Relaxed point defects in Ga2MoO6 (P42/mnm)

Each is one defect in a periodic cell, named by the atoms that it adds and removes. Nearby atoms may have rearranged, and its site needn't be the most stable one. Unless it was free, the lattice is the bulk crystal's, which may come from another functional.

One interstitial Ga atom (Ga21Mo10O60, charge +3), loosely relaxed in HSE06:
91
Lattice="4.58 0 -8.8531 9.1599 4.58 0 4.58 -9.1599 0" pbc="T T T"
O 7.775 -5.922 -8.838
O 10.556 -3.243 -8.847
Mo 13.668 0.012 -8.838
O 10.563 1.336 -8.842
O 10.606 -7.904 -8.697
O 7.718 -1.248 -8.693
O 8.266 -8.276 -7.455
O 14.655 -5.494 -7.486
O 12.882 -3.724 -7.481
O 14.605 -0.855 -7.475
O 12.818 0.915 -7.465
Ga 11.518 -6.526 -7.393
O 10.026 -5.418 -7.406
O 8.304 -3.73 -7.407
Ga 6.806 -2.635 -7.354
Ga 11.501 -2.345 -7.397
Ga 15.976 -2.247 -7.397
O 5.348 -0.995 -7.361
O 10.051 -0.89 -7.435
Ga 6.863 0.003 -7.33
O 8.388 0.988 -7.346
Ga 11.454 2.3 -7.318
Ga 9.16 -4.57 -5.882
Ga 13.809 -4.535 -5.867
O 15.146 -3.165 -5.879
O 12.334 -1.386 -5.859
O 7.631 -1.315 -5.925
Ga 4.453 -0.057 -5.851
O 6.084 1.305 -5.924
O 7.723 -5.968 -5.835
O 12.366 -5.907 -5.807
O 5.94 -3.262 -5.791
O 10.606 -3.178 -5.826
Ga 9.257 0.009 -5.828
Ga 13.688 -0.018 -5.849
O 10.608 1.386 -5.803
O 12.296 3.164 -5.824
O 8.225 -8.211 -4.459
O 10.076 -5.547 -4.455
O 8.245 -3.593 -4.457
Mo 6.883 -6.785 -4.412
O 5.477 -5.546 -4.4
O 12.852 -3.61 -4.396
Mo 6.828 -2.282 -4.368
Mo 11.461 -2.335 -4.42
O 5.479 -0.96 -4.397
O 10.072 -0.947 -4.407
O 8.235 0.941 -4.408
O 12.811 0.934 -4.387
Mo 6.902 2.291 -4.413
O 10.108 3.649 -4.444
Mo 11.44 2.247 -4.342
O 7.773 -5.977 -3.056
O 12.351 -5.959 -3.061
O 6.019 -7.773 -2.952
Ga 4.546 -4.609 -2.977
Ga 9.185 -4.573 -3.017
Ga 13.864 -4.58 -3.028
O 5.971 -3.236 -3.018
O 10.586 -3.178 -3.028
O 3.179 -1.378 -2.952
O 7.722 -1.409 -3.012
O 12.323 -1.352 -2.98
Ga 9.143 -0.019 -2.976
Ga 4.494 0.063 -3.031
O 5.974 1.378 -3.033
O 10.533 1.42 -3.008
O 8.332 -3.726 -1.473
Ga 11.374 -2.13 -1.458
Ga 6.854 2.267 -1.507
Ga 6.884 -7.022 -1.382
O 5.468 -5.533 -1.357
O 10.091 -5.494 -1.434
O 12.819 -3.603 -1.425
Ga 6.97 -2.43 -1.431
Ga 2.271 -2.142 -1.352
O 5.509 -0.992 -1.404
O 9.977 -0.864 -1.442
O 3.752 0.846 -1.381
O 8.231 0.91 -1.417
O 9.999 3.732 -1.387
O 3.681 -3.614 -1.338
O 7.818 -5.937 -0.079
Mo 4.58 -4.583 -0.069
Mo 13.488 -4.521 -0.092
Mo 4.827 -0.067 -0.084
Mo 9.242 -4.586 -0.015
O 10.536 -3.209 -0.037
O 7.785 -1.372 -0.009
O 10.5 1.358 -0.045
O 7.753 3.24 -0.015

One interstitial Ga atom (Ga21Mo10O60, charge +2, atomic moments summing to 1 μB), loosely relaxed in HSE06:
91
Lattice="4.58 0 -8.8531 9.1599 4.58 0 4.58 -9.1599 0" pbc="T T T"
O 7.77 -5.918 -8.847
O 10.55 -3.257 -8.849
Mo 13.656 0.012 -8.847
O 10.583 1.336 -8.841
O 10.607 -7.907 -8.727
O 7.717 -1.26 -8.691
O 8.26 -8.27 -7.463
O 14.658 -5.495 -7.493
O 12.868 -3.698 -7.498
O 14.608 -0.871 -7.464
O 12.834 0.909 -7.455
Ga 11.483 -6.528 -7.387
O 9.99 -5.416 -7.414
O 8.292 -3.73 -7.406
Ga 6.795 -2.634 -7.358
Ga 11.485 -2.336 -7.397
Ga 15.969 -2.247 -7.396
O 5.353 -1.004 -7.377
O 10.072 -0.906 -7.435
O 8.426 0.957 -7.364
Ga 6.873 0.005 -7.338
Ga 11.472 2.299 -7.312
O 6.081 1.291 -6.021
O 12.376 -5.884 -5.878
Ga 9.134 -4.579 -5.875
Ga 13.768 -4.559 -5.871
O 15.131 -3.192 -5.862
O 7.637 -1.322 -5.922
Ga 4.487 -0.009 -5.866
Ga 13.705 -0.029 -5.853
O 7.705 -5.983 -5.826
O 5.942 -3.259 -5.789
O 10.595 -3.185 -5.823
O 12.336 -1.389 -5.849
Ga 9.294 0.032 -5.838
O 10.633 1.403 -5.81
O 12.313 3.189 -5.821
O 8.243 -8.202 -4.456
O 10.077 -5.555 -4.454
O 8.243 -3.6 -4.454
Mo 6.855 -6.823 -4.404
O 5.47 -5.552 -4.395
O 12.84 -3.618 -4.397
Mo 6.837 -2.259 -4.378
Mo 11.46 -2.346 -4.423
O 5.495 -0.939 -4.41
O 10.071 -0.942 -4.416
O 12.818 0.942 -4.395
O 8.242 0.953 -4.417
Mo 6.913 2.296 -4.426
O 10.107 3.641 -4.445
Mo 11.474 2.29 -4.331
O 5.997 -7.809 -2.967
O 7.751 -5.999 -3.039
O 12.356 -5.942 -2.952
Ga 4.538 -4.599 -2.982
Ga 9.16 -4.581 -3.014
Ga 13.798 -4.646 -3.024
O 5.966 -3.225 -3.03
O 10.582 -3.181 -3.029
O 3.208 -1.352 -2.964
O 7.728 -1.399 -3.018
O 12.319 -1.355 -2.986
Ga 9.173 -0.013 -2.986
Ga 4.564 0.114 -3.03
O 10.551 1.43 -3.01
O 5.989 1.374 -2.944
O 8.321 -3.717 -1.486
Ga 11.367 -2.142 -1.46
Ga 6.868 2.298 -1.528
Ga 6.881 -7.014 -1.394
O 5.455 -5.536 -1.371
O 10.048 -5.47 -1.428
O 12.818 -3.6 -1.406
Ga 6.962 -2.442 -1.435
O 5.517 -1.01 -1.384
O 9.983 -0.877 -1.45
O 3.752 0.844 -1.361
O 8.264 0.892 -1.404
O 10.01 3.718 -1.37
O 3.678 -3.606 -1.35
Ga 2.284 -2.158 -1.347
O 7.799 -5.935 -0.069
Mo 4.575 -4.589 -0.071
Mo 13.508 -4.533 -0.092
Mo 4.832 -0.049 -0.083
Mo 9.238 -4.596 -0.001
O 10.536 -3.211 -0.03
O 7.783 -1.373 -0.011
O 10.504 1.343 -0.045
O 7.752 3.235 -0.001
